Relaxed structures: Fm-3m Au(111) on R-3m RbErS2(0001)

7 cells of Au(111) on 4 of RbErS2(0001), with [12-3] along [1-210]; the film is strained by +4.0% and +4.0% in the plane and −5.1% along its normal. The learned potential PET-MAD placed the film on the substrate, for up to three pairs of terminations. DFT then relaxed up to 6 Å on each side of the interface, with the rest of the substrate held and the rest of the film rigid, and the same atoms of each slab alone.

The interface (Au35Er12Rb12S24), relaxed in r2SCAN+rVV10:
83
Lattice="-7.9986 0 0 3.9993 -6.927 0 0 0 48" pbc="T T F"
Rb -2.022 -3.477 6.672
Rb -4.022 -0.013 6.672
S -0.007 -4.62 8.735
S -2.006 -1.156 8.735
S -4.001 -4.616 8.756
S -6 -1.153 8.756
Er -2.021 -5.783 10.248
Er 2.01 -5.767 10.214
Er -4.021 -2.319 10.248
Er 0.01 -2.304 10.214
S 0.009 -6.919 11.734
S -1.99 -3.455 11.734
S 1.985 -3.469 11.734
S -0.015 -0.006 11.734
Rb -3.999 -4.618 14.052
Rb 0 -4.618 14.052
Rb -5.999 -1.155 14.052
Rb -2 -1.155 14.052
S -2 -5.772 16.396
S 2 -5.772 16.396
S -3.999 -2.309 16.396
S 0 -2.309 16.396
Er -2 -3.463 17.857
Er 2 -3.463 17.857
Er -3.999 0 17.857
Er 0 0 17.857
S -3.999 -4.618 19.317
S 0 -4.618 19.317
S -5.999 -1.155 19.317
S -2 -1.155 19.317
Rb -2 -5.772 21.661
Rb 2 -5.772 21.661
Rb -3.999 -2.309 21.661
Rb 0 -2.309 21.661
S -3.986 -6.92 23.989
S -5.985 -3.457 23.989
S -2.008 -3.471 23.987
S -4.005 -0.007 23.985
Er -4.016 -4.625 25.499
Er 0.013 -4.611 25.457
Er -6.011 -1.161 25.493
Er -1.987 -1.147 25.459
S -1.994 -5.764 26.899
S 1.985 -5.779 26.888
S -3.991 -2.302 26.903
S -0.006 -2.312 26.879
Rb -1.958 -3.447 29.104
Rb -4.019 0 29.113
Au -3.686 -6.213 32.248
Au 1.974 -4.276 32.248
Au -0.865 -5.224 32.273
Au -3.212 -3.228 32.302
Au -0.263 -2.293 32.267
Au -5.44 -1.266 32.278
Au -2.5 -0.332 32.288
Au -0.278 -6.908 34.532
Au 2.576 -5.908 34.532
Au -2.582 -4.926 34.537
Au 0.282 -3.946 34.539
Au -4.898 -2.942 34.545
Au -1.996 -1.975 34.548
Au -7.159 -0.951 34.537
Au -2.025 -6.586 36.778
Au 0.831 -5.596 36.778
Au -4.311 -4.607 36.778
Au -1.454 -3.617 36.778
Au 1.403 -2.628 36.778
Au -3.739 -1.638 36.778
Au -0.883 -0.648 36.778
Au -3.739 -6.257 39.026
Au -0.883 -5.267 39.026
Au 1.974 -4.278 39.026
Au -3.168 -3.288 39.026
Au -0.311 -2.299 39.026
Au -5.453 -1.309 39.026
Au -2.596 -0.32 39.026
Au -0.31 -6.913 41.314
Au 2.547 -5.924 41.314
Au -2.595 -4.934 41.314
Au 0.262 -3.945 41.314
Au -4.88 -2.955 41.314
Au -2.024 -1.966 41.314
Au -7.165 -0.976 41.314

The strained slab of Fm-3m Au(111) alone (Au35), relaxed in r2SCAN+rVV10:
35
Lattice="-7.9986 0 0 3.9993 -6.927 0 0 0 22.4" pbc="T T F"
Au -3.707 -6.228 6.701
Au -0.851 -5.238 6.701
Au 2.006 -4.249 6.701
Au -3.136 -3.259 6.701
Au -0.279 -2.269 6.701
Au -5.421 -1.28 6.701
Au -2.565 -0.29 6.701
Au -0.281 -6.891 8.96
Au 2.576 -5.902 8.96
Au -2.566 -4.912 8.96
Au 0.291 -3.923 8.96
Au -4.851 -2.933 8.96
Au -1.995 -1.943 8.96
Au -7.136 -0.954 8.96
Au -2 -6.564 11.197
Au 0.857 -5.575 11.197
Au -4.285 -4.585 11.197
Au -1.429 -3.596 11.197
Au 1.428 -2.606 11.197
Au -3.714 -1.617 11.197
Au -0.857 -0.627 11.197
Au -3.714 -6.236 13.445
Au -0.857 -5.246 13.445
Au 2 -4.256 13.445
Au -3.142 -3.267 13.445
Au -0.286 -2.277 13.445
Au -5.428 -1.288 13.445
Au -2.571 -0.298 13.445
Au -0.284 -6.892 15.734
Au 2.573 -5.902 15.734
Au -2.569 -4.913 15.734
Au 0.287 -3.923 15.734
Au -4.855 -2.934 15.734
Au -1.998 -1.944 15.734
Au -7.14 -0.955 15.734
